Relaxed structures: R-3c Al2O3(01-12) on C2/m MnPS3(001)

4 cells of Al2O3(01-12) on 3 of MnPS3(001), with [01-1-1] along [010]; the film is strained by +2.1% and −4.8% in the plane and +1.6% along its normal. The learned potential PET-MAD placed the film on the substrate, for up to three pairs of terminations. DFT then relaxed up to 6 Å on each side of the interface, with the rest of the substrate held and the rest of the film rigid, and the same atoms of each slab alone.

The strained slab of R-3c Al2O3(01-12) alone (80 Al and 120 O atoms), relaxed in r2SCAN+rVV10:
200
Lattice="0 10.4383 0 -9.0411 5.2192 0 0 0 30.24" pbc="T T F"
O -2.721 2.755 7.009
O -6.417 5.364 7.009
O -1.897 5.364 7.008
O -7.241 7.974 7.009
O -2.721 7.974 7.008
O -6.417 10.583 7.008
O -1.897 10.583 7.009
O -7.242 13.193 7.009
Al -5.817 3.691 7.42
Al -1.297 3.691 7.42
Al -7.841 6.3 7.42
Al -3.321 6.301 7.42
Al -5.817 8.91 7.42
Al -1.297 8.91 7.42
Al -7.841 11.519 7.42
Al -3.321 11.52 7.42
O -0.315 2.138 7.988
O -4.302 4.748 7.988
O -4.836 7.358 7.989
O -0.315 7.358 7.988
O -8.823 9.967 7.989
O -4.302 9.967 7.988
O -4.836 12.576 7.989
O -8.823 15.186 7.989
Al -3.468 3.254 8.759
Al -5.67 5.864 8.759
Al -1.149 5.864 8.758
Al -7.989 8.473 8.759
Al -3.468 8.474 8.759
Al -5.67 11.083 8.759
Al -1.149 11.083 8.758
Al -7.988 13.693 8.759
O -6.405 4.053 9.184
O -1.885 4.053 9.184
O -7.253 6.663 9.184
O -2.733 6.662 9.184
O -6.405 9.272 9.184
O -1.884 9.273 9.184
O -7.254 11.882 9.184
O -2.733 11.882 9.184
O -0.475 0.56 10.489
O -4.142 3.17 10.489
O -4.996 5.78 10.489
O -0.475 5.78 10.489
O -8.663 8.389 10.489
O -4.142 8.389 10.489
O -4.996 10.999 10.489
O -8.663 13.608 10.489
Al -5.71 3.995 10.868
Al -1.189 3.995 10.868
Al -7.949 6.605 10.868
Al -3.428 6.605 10.868
Al -5.71 9.214 10.868
Al -1.189 9.214 10.868
Al -7.949 11.825 10.868
Al -3.428 11.825 10.868
O -2.033 2.495 11.6
O -7.105 5.105 11.6
O -2.584 5.105 11.6
O -6.554 7.715 11.6
O -2.034 7.714 11.6
O -7.104 10.324 11.6
O -2.584 10.324 11.6
O -6.554 12.934 11.6
Al -1.188 0.994 12.32
Al -3.428 3.604 12.322
Al -5.709 6.214 12.32
Al -1.188 6.214 12.32
Al -7.949 8.823 12.322
Al -3.428 8.823 12.322
Al -5.709 11.433 12.32
Al -7.949 14.042 12.322
O -5.002 4.428 12.674
O -0.481 4.428 12.674
O -8.658 7.038 12.674
O -4.137 7.038 12.674
O -5.002 9.647 12.674
O -0.481 9.647 12.674
O -8.658 12.257 12.674
O -4.137 12.257 12.674
O -2.74 3.527 14.035
O -6.397 6.138 14.033
O -1.877 6.138 14.033
O -7.261 8.746 14.035
O -2.74 8.746 14.035
O -6.397 11.357 14.033
O -1.877 11.357 14.033
O -7.261 13.965 14.035
Al -5.687 4.351 14.387
Al -1.167 4.351 14.387
Al -7.971 6.961 14.387
Al -3.45 6.961 14.387
Al -5.687 9.57 14.387
Al -1.167 9.57 14.387
Al -7.971 12.18 14.387
Al -3.45 12.18 14.387
O -4.845 2.853 15.119
O -0.324 2.853 15.119
O -8.812 5.462 15.117
O -4.292 5.462 15.117
O -4.845 8.073 15.119
O -0.324 8.073 15.119
O -8.812 10.681 15.117
O -4.292 10.681 15.117
Al -1.168 1.354 15.849
Al -3.449 3.964 15.848
Al -5.689 6.573 15.849
Al -1.168 6.573 15.849
Al -7.969 9.183 15.848
Al -3.449 9.183 15.848
Al -5.689 11.792 15.849
Al -7.969 14.402 15.848
O -2.741 2.178 16.201
O -6.398 4.788 16.201
O -1.877 4.788 16.201
O -7.262 7.397 16.201
O -2.741 7.397 16.201
O -6.398 10.007 16.201
O -1.877 10.007 16.201
O -7.262 12.616 16.201
O -0.48 1.277 17.562
O -4.137 3.888 17.56
O -5.001 6.496 17.562
O -0.48 6.496 17.562
O -8.658 9.107 17.56
O -4.137 9.107 17.56
O -5.001 11.715 17.562
O -8.658 14.326 17.56
Al -3.427 2.101 17.914
Al -5.711 4.711 17.914
Al -1.19 4.711 17.914
Al -7.948 7.321 17.914
Al -3.427 7.32 17.914
Al -5.711 9.93 17.914
Al -1.19 9.93 17.914
Al -7.948 12.54 17.914
O -2.031 3.212 18.644
O -7.105 5.823 18.646
O -2.584 5.823 18.646
O -6.552 8.431 18.644
O -2.031 8.431 18.644
O -7.105 11.042 18.646
O -2.584 11.042 18.646
O -6.552 13.65 18.644
Al -1.188 1.71 19.373
Al -3.428 4.32 19.374
Al -5.709 6.929 19.373
Al -1.188 6.929 19.373
Al -7.948 9.539 19.374
Al -3.428 9.539 19.374
Al -5.709 12.148 19.373
Al -7.948 14.758 19.374
O -4.143 2.54 19.748
O -4.993 5.147 19.748
O -0.472 5.147 19.748
O -8.664 7.759 19.748
O -4.143 7.759 19.748
O -4.993 10.366 19.748
O -0.472 10.366 19.748
O -8.664 12.978 19.748
O -1.885 1.65 21.055
O -7.25 4.258 21.055
O -2.73 4.258 21.055
O -6.406 6.87 21.055
O -1.885 6.87 21.055
O -7.25 9.477 21.055
O -2.73 9.477 21.055
O -6.406 12.089 21.055
Al -3.469 2.452 21.481
Al -5.667 5.061 21.48
Al -1.146 5.061 21.48
Al -7.99 7.671 21.481
Al -3.469 7.671 21.481
Al -5.667 10.28 21.48
Al -1.146 10.28 21.48
Al -7.99 12.89 21.481
O -4.834 3.572 22.257
O -0.313 3.572 22.257
O -8.823 6.182 22.257
O -4.303 6.182 22.257
O -4.834 8.791 22.257
O -0.313 8.791 22.257
O -8.823 11.401 22.257
O -4.303 11.401 22.257
Al -1.298 2.017 22.818
Al -7.839 4.627 22.818
Al -3.318 4.627 22.818
Al -5.819 7.237 22.818
Al -1.298 7.237 22.818
Al -7.839 9.847 22.818
Al -3.318 9.847 22.818
Al -5.819 12.456 22.818
O -2.719 2.957 23.234
O -6.417 5.565 23.233
O -1.897 5.565 23.233
O -7.239 8.176 23.234
O -2.719 8.176 23.234
O -6.417 10.784 23.233
O -1.897 10.784 23.233
O -7.239 13.395 23.234
